Relaxed surfaces of Sr3Fe2O6 (I4/mmm)

Miller indices refer to the conventional cell with roughly a = 3.9 Å, c = 20.0 Å. A slab's termination, or an adsorbate's site, needn't be the most stable one. Unless it was free, the lattice is the bulk crystal's, which may come from another functional.

A (001) slab (8 Fe, 24 O and 12 Sr atoms), relaxed in r2SCAN+U:
44
Lattice="5.5134 0 0 0 5.5135 0 0 0 33.2855" pbc="T T F"
O 0 0 7.712
O 2.757 2.757 7.712
Sr 2.757 0 8.055
Sr 0 2.757 8.055
Fe 0 0 9.58
Fe 2.757 2.757 9.58
O 1.378 1.378 9.942
O 4.135 1.378 9.942
O 1.378 4.135 9.942
O 4.135 4.135 9.942
Sr 2.757 0 11.639
Sr 0 2.757 11.639
O 1.378 1.378 13.325
O 4.135 1.378 13.325
O 1.378 4.135 13.325
O 4.135 4.135 13.325
Fe 0 0 13.684
Fe 2.757 2.757 13.684
Sr 2.757 0 15.251
Sr 0 2.757 15.251
O 0 0 15.575
O 2.757 2.757 15.575
O 2.757 0 17.711
O 0 2.757 17.711
Sr 0 0 18.035
Sr 2.757 2.757 18.035
Fe 2.757 0 19.601
Fe 0 2.757 19.601
O 1.378 1.378 19.96
O 4.135 1.378 19.96
O 1.378 4.135 19.96
O 4.135 4.135 19.96
Sr 0 0 21.647
Sr 2.757 2.757 21.647
O 1.378 1.378 23.344
O 4.135 1.378 23.344
O 1.378 4.135 23.344
O 4.135 4.135 23.344
Fe 2.757 0 23.706
Fe 0 2.757 23.706
Sr 0 0 25.23
Sr 2.757 2.757 25.23
O 2.757 0 25.573
O 0 2.757 25.573

A (101) slab (12 Fe, 36 O and 18 Sr atoms), relaxed in r2SCAN+U:
66
Lattice="7.7972 0 0 -1.9493 10.1983 0 0 0 26.2348" pbc="T T F"
O 1.95 1.719 7.602
O 5.848 1.719 7.602
Fe 0 2.112 7.896
Fe 3.899 2.112 7.896
O 0.001 3.849 8.528
O 3.899 3.849 8.528
Sr 0 6.238 8.814
Sr 3.898 6.238 8.814
O 1.949 7.979 8.893
O 5.848 7.979 8.893
Sr 0 9.805 9.163
Sr 3.899 9.805 9.163
O 0 1.174 9.575
O 3.899 1.174 9.575
Sr 1.95 3.202 10.031
Sr 5.848 3.202 10.031
O 1.949 5.603 10.552
O 5.848 5.603 10.552
Fe 1.949 7.49 10.81
Fe 5.848 7.49 10.81
O 0 7.836 10.876
O 3.898 7.836 10.876
O 1.949 0.869 11.464
O 5.848 0.869 11.464
Fe 0 1.218 11.579
Fe 3.899 1.218 11.579
O 0 3.076 11.98
O 3.899 3.076 11.98
Sr 0 5.535 12.466
Sr 3.899 5.535 12.466
O 1.949 7.454 12.817
O 5.848 7.454 12.817
Sr 0 9.081 13.117
Sr 3.899 9.081 13.117
O 0 0.509 13.417
O 3.899 0.509 13.417
Sr 1.949 2.427 13.769
Sr 5.848 2.427 13.769
O 1.949 4.887 14.255
O 5.848 4.887 14.255
Fe 1.949 6.745 14.655
Fe 5.848 6.745 14.655
O 0 7.094 14.771
O 3.899 7.094 14.771
O 1.95 0.127 15.359
O 5.848 0.127 15.359
Fe 0 0.473 15.424
Fe 3.899 0.473 15.424
O 0 2.359 15.682
O 3.899 2.359 15.682
Sr 0 4.76 16.204
Sr 3.898 4.76 16.204
O 1.949 6.789 16.66
O 5.848 6.789 16.66
Sr 0 8.356 17.072
Sr 3.899 8.356 17.072
O 1.95 10.182 17.342
O 5.848 10.182 17.342
Sr 1.95 1.725 17.421
Sr 5.848 1.725 17.421
O 1.949 4.113 17.707
O 5.847 4.113 17.707
Fe 1.949 5.85 18.339
Fe 5.848 5.85 18.339
O 0 6.243 18.632
O 3.899 6.243 18.632

A (100) slab (24 Fe, 72 O and 36 Sr atoms), relaxed in r2SCAN+U:
132
Lattice="7.7972 0 0 0 20.0205 0 0 0 25.1465" pbc="T T F"
O 1.949 1.926 7.505
O 5.847 1.926 7.505
O 1.949 18.094 7.505
O 5.848 18.094 7.505
Fe 0 2.314 7.719
Fe 3.898 2.314 7.72
O 1.95 8.262 7.746
O 5.849 8.262 7.746
O 1.95 11.759 7.746
O 5.849 11.759 7.746
Fe 0 17.707 7.72
Fe 3.898 17.707 7.719
Sr 0 10.01 7.775
Sr 3.899 10.01 7.775
Sr 0 6.491 7.977
Sr 3.899 6.49 7.977
Sr 0 13.53 7.977
Sr 3.899 13.53 7.977
O 3.898 4.133 8.068
O 7.796 4.132 8.068
O 3.898 15.888 8.068
O 7.796 15.888 8.068
Sr 1.949 0 9.32
Sr 5.848 0 9.32
O 0 1.67 9.535
O 3.898 1.67 9.535
O 0 18.351 9.535
O 3.898 18.351 9.535
Sr 1.949 3.707 9.644
Sr 5.848 3.707 9.644
Sr 1.949 16.314 9.644
Sr 5.847 16.314 9.644
Fe 1.949 8.068 9.74
Fe 5.848 8.068 9.74
O 0 8.427 9.719
O 3.899 8.427 9.719
O 0 11.594 9.719
O 3.899 11.594 9.719
Fe 1.949 11.952 9.74
Fe 5.848 11.952 9.74
O 1.95 6.175 9.767
O 5.848 6.175 9.767
O 1.95 13.846 9.767
O 5.848 13.846 9.767
O 1.949 1.685 11.468
O 5.847 1.685 11.468
Fe 0 2.03 11.492
Fe 3.898 2.03 11.492
Fe 0 17.99 11.492
Fe 3.898 17.99 11.492
O 1.949 18.335 11.468
O 5.847 18.335 11.468
O 0 3.93 11.601
O 3.898 3.93 11.601
O 0 16.091 11.601
O 3.898 16.091 11.601
Sr 0 6.419 11.697
Sr 3.899 6.419 11.697
O 1.95 8.365 11.701
O 5.848 8.365 11.701
O 1.95 11.655 11.701
O 5.848 11.655 11.701
Sr 0 13.601 11.697
Sr 3.899 13.601 11.697
Sr 0 10.01 11.759
Sr 3.899 10.01 11.759
Sr 1.949 0 13.387
Sr 5.847 0 13.387
O 0 1.645 13.445
O 3.898 1.645 13.445
Sr 1.949 3.591 13.449
Sr 5.848 3.591 13.449
Sr 1.949 16.43 13.449
Sr 5.848 16.43 13.449
O 0 18.376 13.445
O 3.898 18.376 13.445
O 1.949 6.081 13.545
O 5.848 6.081 13.545
O 1.95 13.94 13.545
O 5.848 13.94 13.545
Fe 1.95 7.98 13.655
Fe 5.848 7.98 13.655
O 0 8.325 13.678
O 3.899 8.325 13.678
O 0 11.695 13.678
O 3.899 11.695 13.678
Fe 1.95 12.041 13.655
Fe 5.848 12.041 13.655
O 1.949 1.584 15.427
O 5.848 1.584 15.427
Fe 0 1.942 15.407
Fe 3.898 1.942 15.407
O 0 3.835 15.379
O 3.898 3.835 15.379
O 0 16.185 15.379
O 3.898 16.185 15.379
Fe 0 18.079 15.407
Fe 3.898 18.079 15.407
O 1.949 18.437 15.427
O 5.848 18.437 15.427
Sr 0 6.304 15.502
Sr 3.899 6.304 15.502
Sr 0 13.717 15.502
Sr 3.899 13.717 15.502
O 1.95 8.341 15.612
O 5.848 8.341 15.612
O 1.95 11.68 15.612
O 5.848 11.68 15.612
Sr 0 10.01 15.827
Sr 3.899 10.01 15.827
O 1.95 5.878 17.078
O 5.849 5.878 17.078
O 1.95 14.143 17.078
O 5.849 14.143 17.078
Sr 1.949 3.52 17.17
Sr 5.847 3.52 17.17
Sr 1.949 16.501 17.17
Sr 5.847 16.501 17.17
Sr 1.949 0 17.372
Sr 5.847 0 17.372
O 3.898 1.748 17.401
O 7.796 1.748 17.401
Fe 1.949 7.697 17.427
Fe 5.848 7.696 17.427
Fe 1.949 12.324 17.427
Fe 5.848 12.324 17.427
O 3.898 18.272 17.401
O 7.796 18.272 17.401
O 0 8.084 17.641
O 3.899 8.084 17.641
O 0 11.937 17.641
O 3.899 11.937 17.641
